Relaxed point defects in HfTe (P-6m2)

Each is one defect in a periodic cell, named by the atoms that it adds and removes. Nearby atoms may have rearranged, and its site needn't be the most stable one. Unless it was free, the lattice is the bulk crystal's, which may come from another functional.

Cu in place of one Hf atom (CuHf26Te27), relaxed in r2SCAN:
54
Lattice="5.6243 9.7416 0 5.6243 -9.7416 0 0 0 -11.5518" pbc="T T T"
Te 5.624 -7.615 -9.627
Te 3.755 -4.326 -9.62
Te 7.493 -4.326 -9.62
Te 1.841 -1.063 -9.627
Te 5.624 -1.089 -9.62
Te 9.407 -1.063 -9.627
Te 3.744 2.162 -9.633
Te 7.505 2.162 -9.633
Te 5.624 5.418 -9.633
Hf 3.772 -6.492 -7.712
Hf 7.477 -6.492 -7.712
Hf 1.888 -3.229 -7.712
Hf 5.624 -3.247 -7.685
Hf 9.361 -3.229 -7.712
Hf 0 0 -7.689
Hf 3.741 -0.021 -7.712
Hf 7.508 -0.021 -7.712
Hf 5.624 3.247 -7.696
Te 5.624 -7.573 -5.776
Te 3.746 -4.332 -5.776
Te 7.503 -4.332 -5.776
Te 1.878 -1.084 -5.776
Te 5.624 -1.078 -5.776
Te 9.37 -1.084 -5.776
Te 3.743 2.161 -5.776
Te 7.506 2.161 -5.776
Te 5.624 5.42 -5.776
Hf 5.624 -3.247 -3.867
Hf 0 0 -3.863
Hf 5.624 3.247 -3.856
Hf 3.772 -6.492 -3.84
Hf 7.477 -6.492 -3.84
Hf 1.888 -3.229 -3.84
Hf 9.361 -3.229 -3.84
Hf 3.741 -0.021 -3.84
Hf 7.508 -0.021 -3.84
Te 5.624 -7.615 -1.924
Te 3.755 -4.326 -1.932
Te 7.493 -4.326 -1.932
Te 1.841 -1.063 -1.924
Te 5.624 -1.089 -1.932
Te 9.407 -1.063 -1.924
Te 3.744 2.162 -1.919
Te 7.505 2.162 -1.919
Te 5.624 5.418 -1.919
Hf 3.757 -6.475 0
Hf 7.491 -6.475 0
Hf 1.896 -3.25 0
Hf 9.353 -3.25 0
Hf 5.624 -3.247 0
Cu 0 0 0
Hf 3.763 -0.016 0
Hf 7.486 -0.016 0
Hf 5.624 3.247 0

Cu in place of one Te atom (CuHf27Te26), relaxed in r2SCAN:
54
Lattice="5.6243 9.7416 0 5.6243 -9.7416 0 0 0 -11.5518" pbc="T T T"
Hf 5.624 -9.564 -11.536
Hf 3.903 -6.583 -11.536
Hf 7.345 -6.583 -11.536
Hf 1.896 -3.235 -11.522
Hf 9.353 -3.235 -11.522
Hf 5.624 3.223 -11.522
Cu 5.624 -7.577 -9.627
Te 3.773 -4.382 -9.627
Te 7.476 -4.382 -9.627
Te 5.624 -1.082 -9.627
Te 1.841 -1.036 -9.627
Te 9.407 -1.036 -9.627
Te 3.692 2.171 -9.627
Te 7.556 2.171 -9.627
Te 5.624 5.412 -9.627
Hf 5.624 -9.564 -7.717
Hf 3.903 -6.583 -7.717
Hf 7.345 -6.583 -7.717
Hf 5.624 -3.255 -7.7
Hf 1.896 -3.235 -7.731
Hf 9.353 -3.235 -7.731
Hf 3.743 0.004 -7.7
Hf 7.506 0.004 -7.7
Hf 5.624 3.223 -7.731
Te 3.746 -4.342 -5.793
Te 7.502 -4.342 -5.793
Te 1.862 -1.079 -5.793
Te 5.624 -1.082 -5.767
Te 9.387 -1.079 -5.793
Te 3.74 2.174 -5.793
Te 7.508 2.174 -5.793
Te 5.624 5.412 -5.808
Te 5.624 -7.577 -5.678
Hf 5.624 -3.259 -3.851
Hf 3.74 0.006 -3.851
Hf 7.509 0.006 -3.851
Hf 1.909 3.267 -3.851
Hf 5.624 3.25 -3.851
Hf 9.34 3.267 -3.851
Hf 3.752 6.493 -3.851
Hf 7.497 6.493 -3.851
Hf 5.624 9.702 -3.851
Te 5.624 -7.577 -2.023
Te 3.746 -4.342 -1.908
Te 7.502 -4.342 -1.908
Te 1.862 -1.079 -1.908
Te 5.624 -1.082 -1.934
Te 9.387 -1.079 -1.908
Te 3.74 2.174 -1.908
Te 7.508 2.174 -1.908
Te 5.624 5.412 -1.893
Hf 5.624 -3.255 -0.001
Hf 3.743 0.004 -0.001
Hf 7.506 0.004 -0.001
